Relaxed structures: I-42d MgGeAs2(100) on Pmc21 AlInN2(100) [wurtzite (11-20)]

1 cell of MgGeAs2(100) on 2 of AlInN2(100), with [010] along [010]; the film is strained by −3.0% and −3.1% in the plane and +3.2% along its normal. The learned potential PET-MAD placed the film on the substrate, for up to three pairs of terminations. DFT then relaxed up to 6 Å on each side of the interface, with the rest of the substrate held and the rest of the film rigid, and the same atoms of each slab alone.

The strained slab of I-42d MgGeAs2(100) alone (32 As, 16 Ge and 16 Mg atoms), relaxed in r2SCAN+rVV10:
64
Lattice="0 5.7621 0 -10.7364 0 0 0 0 38.4" pbc="T T F"
As -6.023 1.847 6.847
As -7.609 3.746 7.086
Ge -9.326 2.516 8.442
Ge -6.701 0.035 8.484
Mg -4.333 2.572 8.656
Mg -0.372 0.595 8.85
As -10.449 4.147 9.921
As -5.123 4.599 9.934
As -7.941 1.365 10.054
As -2.457 1.5 10.116
Ge -3.804 0.052 11.532
Mg -6.511 2.975 11.498
Ge -1.127 2.984 11.507
Mg -9.265 5.682 11.626
As -2.465 4.392 12.898
As -5.15 1.385 13.068
As -10.517 1.633 13.068
As -7.834 4.391 13.238
Ge -6.478 0.069 14.602
Mg -1.146 0.07 14.602
Ge -9.19 2.95 14.6
Mg -3.786 2.951 14.601
As -7.833 1.511 15.964
As -10.518 4.266 16.134
As -5.148 4.514 16.134
As -2.465 1.51 16.304
Mg -9.154 0.07 17.667
Ge -3.821 0.069 17.666
Ge -1.11 2.95 17.669
Mg -6.514 2.951 17.668
As -2.465 4.392 19.03
As -5.15 1.385 19.201
As -10.517 1.633 19.2
As -7.834 4.391 19.37
Ge -6.478 0.069 20.735
Mg -1.146 0.07 20.735
Ge -9.19 2.95 20.732
Mg -3.786 2.951 20.733
As -7.833 1.511 22.096
As -10.518 4.266 22.267
As -5.148 4.514 22.266
As -2.465 1.51 22.436
Mg -9.154 0.07 23.799
Ge -3.821 0.069 23.799
Ge -1.11 2.95 23.801
Mg -6.514 2.951 23.801
As -2.465 4.392 25.163
As -5.15 1.385 25.333
As -10.517 1.633 25.333
As -7.834 4.391 25.503
Mg -3.888 3.093 26.774
Ge -6.478 0.023 26.892
Mg -1.104 0.01 26.91
Ge -9.177 2.961 26.866
As -7.824 1.501 28.271
As -2.535 1.66 28.334
As -10.451 4.15 28.519
As -5.066 4.639 28.5
Mg -5.736 2.406 29.522
Mg -9.708 0.47 29.744
Ge -1.348 3.001 29.938
Ge -3.927 0.514 29.951
As -2.266 5.061 31.343
As -0.655 1.179 31.577

The interface (24 Al, 32 As, 16 Ge, 24 In, 16 Mg and 48 N atoms), relaxed in r2SCAN+rVV10:
160
Lattice="0 5.7621 0 -10.7364 0 0 0 0 57.6" pbc="T T F"
N -8.913 2.096 6.946
N -3.545 2.096 6.946
N -6.229 3.668 6.945
N -0.86 3.668 6.945
Al -10.662 2.176 7.26
Al -5.294 2.176 7.26
Al -7.977 3.588 7.26
Al -2.609 3.588 7.26
In -8.078 0.976 8.53
In -2.71 0.976 8.53
In -5.394 4.79 8.531
In -0.026 4.79 8.531
N -5.904 1.093 8.652
N -0.536 1.093 8.652
N -8.587 4.671 8.653
N -3.219 4.671 8.653
N -8.835 2.084 10.241
N -3.467 2.084 10.241
N -6.149 3.679 10.24
N -0.781 3.679 10.24
Al -10.721 1.969 10.289
Al -5.353 1.969 10.289
Al -8.036 3.794 10.289
Al -2.668 3.794 10.289
In -8.048 1.014 11.902
In -2.68 1.014 11.902
N -5.867 1.093 11.902
N -0.499 1.093 11.902
In -10.732 4.748 11.902
N -8.551 4.669 11.902
In -5.364 4.748 11.902
N -3.183 4.669 11.902
Al -10.725 1.957 13.546
Al -5.357 1.957 13.546
N -8.849 2.109 13.546
N -3.481 2.109 13.546
N -6.165 3.653 13.546
N -0.796 3.653 13.546
Al -8.041 3.805 13.546
Al -2.673 3.805 13.546
In -8.048 1.014 15.19
In -2.68 1.014 15.19
N -5.867 1.093 15.19
N -0.499 1.093 15.19
In -10.732 4.748 15.19
N -8.551 4.669 15.19
In -5.364 4.748 15.19
N -3.183 4.669 15.19
Al -10.725 1.957 16.834
Al -5.357 1.957 16.834
N -8.849 2.109 16.834
N -3.481 2.109 16.834
N -6.165 3.653 16.834
N -0.796 3.653 16.834
Al -8.041 3.805 16.834
Al -2.673 3.805 16.834
In -8.048 1.014 18.478
In -2.68 1.014 18.478
N -5.867 1.093 18.478
N -0.499 1.093 18.478
In -10.732 4.748 18.478
N -8.551 4.669 18.478
In -5.364 4.748 18.478
N -3.183 4.669 18.478
Al -10.725 1.957 20.122
Al -5.357 1.957 20.122
N -8.849 2.109 20.122
N -3.481 2.109 20.122
N -6.165 3.653 20.122
N -0.796 3.653 20.122
Al -8.041 3.805 20.122
Al -2.673 3.805 20.122
N -5.889 1.075 21.704
N -0.515 1.087 21.703
In -8.06 0.986 21.764
In -2.687 1.003 21.773
N -8.58 4.639 21.79
In -5.387 4.74 21.792
N -3.199 4.656 21.766
In -0.036 4.749 21.801
Al -5.407 1.913 23.37
Al -0.041 1.921 23.377
N -8.883 2.031 23.446
N -3.527 2.085 23.432
N -6.201 3.621 23.447
Al -8.07 3.716 23.383
Al -2.695 3.773 23.397
N -0.807 3.641 23.471
N -5.968 0.967 24.832
N -0.685 0.981 24.79
In -2.735 0.923 25.038
N -3.247 4.601 25.011
In -8.021 0.922 25.069
N -8.622 4.534 25.087
In -5.365 4.747 25.063
In -0.103 4.791 25.148
Ge -8.146 3.634 26.641
Mg -2.685 3.635 26.681
As -9.349 1.694 27.254
As -6.19 4.633 27.627
As -3.805 1.451 27.674
As -0.613 4.66 27.782
Ge -2.135 0.296 29.046
Mg -7.735 0.541 29.016
Ge -4.907 3.151 29.132
Mg -10.177 3.075 29.337
As -3.485 4.595 30.446
As -0.88 1.541 30.717
As -6.217 1.811 30.656
As -8.796 4.653 30.822
Ge -10.226 0.268 32.196
Mg -4.822 0.27 32.195
Ge -7.514 3.149 32.193
Mg -2.182 3.151 32.194
As -8.871 1.71 33.557
As -6.185 4.465 33.727
As -0.819 4.713 33.727
As -3.502 1.71 33.897
Mg -7.55 0.27 35.26
Ge -2.146 0.268 35.259
Ge -4.857 3.149 35.262
Mg -10.19 3.151 35.261
As -3.502 4.591 36.623
As -0.817 1.584 36.794
As -6.187 1.832 36.793
As -8.87 4.591 36.963
Ge -10.226 0.268 38.328
Mg -4.822 0.27 38.328
Ge -7.514 3.149 38.325
Mg -2.182 3.151 38.326
As -8.871 1.71 39.69
As -6.185 4.465 39.86
As -0.819 4.713 39.86
As -3.502 1.71 40.03
Mg -7.55 0.27 41.392
Ge -2.146 0.268 41.392
Ge -4.857 3.149 41.394
Mg -10.19 3.151 41.394
As -3.502 4.591 42.756
As -0.817 1.584 42.926
As -6.187 1.832 42.926
As -8.87 4.591 43.096
Ge -10.226 0.268 44.46
Mg -4.822 0.27 44.46
Ge -7.514 3.149 44.458
Mg -2.182 3.151 44.458
As -8.875 1.72 45.84
As -0.783 4.651 45.928
As -6.181 4.481 46.049
As -3.496 1.695 46.147
Ge -2.093 0.227 47.413
Mg -7.498 0.407 47.61
Ge -4.857 3.084 47.584
Mg -10.13 3.232 47.6
As -3.128 4.348 48.92
As -0.541 1.25 49.035
As -6.449 2.232 49.201
As -9.505 5.247 49.197
Mg -4.8 0.39 49.549
Ge -0.637 5.121 50.66

The strained slab of I-42d MgGeAs2(100) alone (32 As, 16 Ge and 16 Mg atoms), relaxed in r2SCAN+rVV10:
64
Lattice="0 5.7621 0 -10.7364 0 0 0 0 38.4" pbc="T T F"
Ge -6.276 2.173 6.949
Mg -2.254 3.295 7.967
As -8.26 2.398 8.268
As -0.591 5.094 8.336
As -6.505 4.139 8.499
As -3.863 1.473 8.627
Mg -7.675 0.387 9.918
Mg -10.233 3.3 9.938
Ge -2.15 0.196 9.97
Ge -4.934 3.106 10.114
As -3.533 4.578 11.389
As -0.829 1.619 11.479
As -6.254 1.771 11.591
As -8.879 4.624 11.695
Ge -10.245 0.279 13.07
Mg -4.841 0.281 13.069
Ge -7.534 3.16 13.067
Mg -2.201 3.162 13.068
As -8.89 1.721 14.431
As -6.205 4.476 14.601
As -0.839 4.724 14.601
As -3.522 1.721 14.771
Mg -7.57 0.281 16.134
Ge -2.166 0.279 16.134
Mg -10.21 3.162 16.136
Ge -4.877 3.16 16.136
As -3.522 4.603 17.498
As -0.837 1.595 17.668
As -6.207 1.843 17.667
As -8.89 4.602 17.837
Ge -10.245 0.279 19.202
Mg -4.841 0.281 19.202
Ge -7.534 3.16 19.2
Mg -2.201 3.162 19.2
As -8.89 1.721 20.564
As -6.205 4.476 20.734
As -0.839 4.724 20.734
As -3.522 1.721 20.904
Mg -7.57 0.281 22.266
Ge -2.166 0.279 22.266
Mg -10.21 3.162 22.268
Ge -4.877 3.16 22.268
As -3.522 4.603 23.63
As -0.837 1.595 23.8
As -6.207 1.843 23.8
As -8.89 4.602 23.97
Ge -10.245 0.279 25.334
Mg -4.841 0.281 25.334
Ge -7.534 3.16 25.332
Mg -2.201 3.162 25.333
As -8.895 1.731 26.715
As -0.803 4.662 26.802
As -6.201 4.492 26.923
As -3.516 1.706 27.021
Ge -2.112 0.238 28.287
Mg -7.518 0.419 28.484
Ge -4.877 3.095 28.458
Mg -10.15 3.243 28.475
As -3.148 4.359 29.794
As -0.561 1.262 29.909
As -6.468 2.243 30.075
As -9.525 5.259 30.071
Mg -4.82 0.401 30.423
Ge -0.657 5.132 31.534

The interface (24 Al, 32 As, 16 Ge, 24 In, 16 Mg and 48 N atoms), relaxed in r2SCAN+rVV10:
160
Lattice="0 5.7621 0 -10.7364 0 0 0 0 57.6" pbc="T T F"
N -5.925 1.071 7.127
N -0.557 1.071 7.127
N -8.611 4.695 7.129
N -3.243 4.695 7.129
In -7.981 0.914 7.168
In -2.613 0.914 7.168
In -10.666 4.851 7.166
In -5.298 4.851 7.166
Al -5.379 1.951 8.688
Al -0.011 1.951 8.688
N -8.867 2.113 8.672
N -3.499 2.113 8.672
N -6.182 3.653 8.671
N -0.814 3.653 8.671
Al -8.063 3.813 8.688
Al -2.695 3.813 8.688
In -8.062 1.01 10.351
In -2.693 1.01 10.351
N -5.878 1.095 10.354
N -0.51 1.095 10.354
N -8.561 4.669 10.356
N -3.193 4.669 10.356
In -5.377 4.753 10.352
In -0.009 4.753 10.352
Al -10.725 1.957 11.987
Al -5.357 1.957 11.987
N -8.849 2.109 11.987
N -3.481 2.109 11.987
N -6.165 3.653 11.987
N -0.796 3.653 11.987
Al -8.041 3.805 11.987
Al -2.673 3.805 11.987
In -8.048 1.014 13.631
In -2.68 1.014 13.631
N -5.867 1.093 13.631
N -0.499 1.093 13.631
In -10.732 4.748 13.631
N -8.551 4.669 13.631
In -5.364 4.748 13.631
N -3.183 4.669 13.631
Al -10.725 1.957 15.275
Al -5.357 1.957 15.275
N -8.849 2.109 15.275
N -3.481 2.109 15.275
N -6.165 3.653 15.275
N -0.796 3.653 15.275
Al -8.041 3.805 15.275
Al -2.673 3.805 15.275
In -8.048 1.014 16.919
In -2.68 1.014 16.919
N -5.867 1.093 16.919
N -0.499 1.093 16.919
In -10.732 4.748 16.919
N -8.551 4.669 16.919
In -5.364 4.748 16.919
N -3.183 4.669 16.919
Al -10.725 1.957 18.563
Al -5.357 1.957 18.563
N -8.849 2.109 18.563
N -3.481 2.109 18.563
N -6.165 3.653 18.563
N -0.796 3.653 18.563
Al -8.041 3.805 18.563
Al -2.673 3.805 18.563
In -8.048 1.014 20.207
In -2.68 1.014 20.207
N -5.867 1.093 20.207
N -0.499 1.093 20.207
In -10.732 4.748 20.207
N -8.551 4.669 20.207
In -5.364 4.748 20.207
N -3.183 4.669 20.207
Al -10.725 1.97 21.834
Al -8.036 3.797 21.832
Al -2.667 3.789 21.832
Al -5.366 1.97 21.855
N -8.839 2.092 21.871
N -3.478 2.087 21.878
N -6.158 3.672 21.853
N -0.789 3.668 21.85
In -2.684 0.944 23.478
In -8.033 0.976 23.507
N -5.852 1.106 23.517
N -0.523 1.098 23.467
N -3.225 4.623 23.462
N -8.6 4.66 23.462
In -5.396 4.766 23.569
In -0.027 4.774 23.553
Al -10.713 2.098 24.984
Al -8.037 3.667 24.962
Al -2.64 3.725 25.022
Al -5.399 2.076 25.116
N -6.26 3.655 25.078
N -0.853 3.667 25.108
N -8.877 2.021 25.184
N -3.46 1.983 25.247
Mg -8.223 0.902 26.735
Ge -2.826 0.924 26.67
As -3.887 4.645 27.046
As -0.729 1.758 27.451
As -9.132 4.33 27.486
As -5.944 1.655 27.565
Ge -7.429 3.139 28.82
Mg -2.302 3.417 28.814
Ge -10.253 0.221 28.977
Mg -4.801 0.14 29.188
As -8.801 1.689 30.254
As -6.226 4.359 30.547
As -0.815 4.643 30.496
As -3.382 1.739 30.632
Mg -7.507 0.23 32.014
Ge -2.103 0.228 32.013
Mg -10.147 3.111 32.015
Ge -4.814 3.109 32.016
As -3.46 4.551 33.377
As -0.774 1.544 33.547
As -6.144 1.792 33.547
As -8.827 4.551 33.717
Ge -10.183 0.228 35.082
Mg -4.779 0.23 35.081
Ge -7.471 3.109 35.079
Mg -2.139 3.111 35.08
As -8.828 1.67 36.443
As -6.142 4.425 36.614
As -0.776 4.673 36.613
As -3.459 1.669 36.783
Mg -7.507 0.23 38.146
Ge -2.103 0.228 38.145
Mg -10.147 3.111 38.148
Ge -4.814 3.109 38.148
As -3.46 4.551 39.51
As -0.774 1.544 39.68
As -6.144 1.792 39.679
As -8.827 4.551 39.849
Ge -10.183 0.228 41.214
Mg -4.779 0.23 41.214
Ge -7.471 3.109 41.212
Mg -2.139 3.111 41.212
As -8.828 1.67 42.576
As -6.142 4.425 42.746
As -0.776 4.673 42.746
As -3.459 1.669 42.916
Mg -7.507 0.23 44.278
Ge -2.103 0.228 44.278
Mg -10.147 3.111 44.28
Ge -4.814 3.109 44.28
As -6.108 1.73 45.748
As -3.464 4.561 45.661
As -0.77 1.56 45.869
As -8.821 4.536 45.967
Ge -7.418 3.068 47.233
Ge -10.182 0.163 47.404
Mg -4.719 0.311 47.42
Mg -2.087 3.248 47.43
As -8.454 1.427 48.74
As -5.866 4.091 48.855
As -4.094 2.326 49.017
As -1.038 5.073 49.021
Mg -10.125 3.231 49.369
Ge -5.962 2.2 50.48
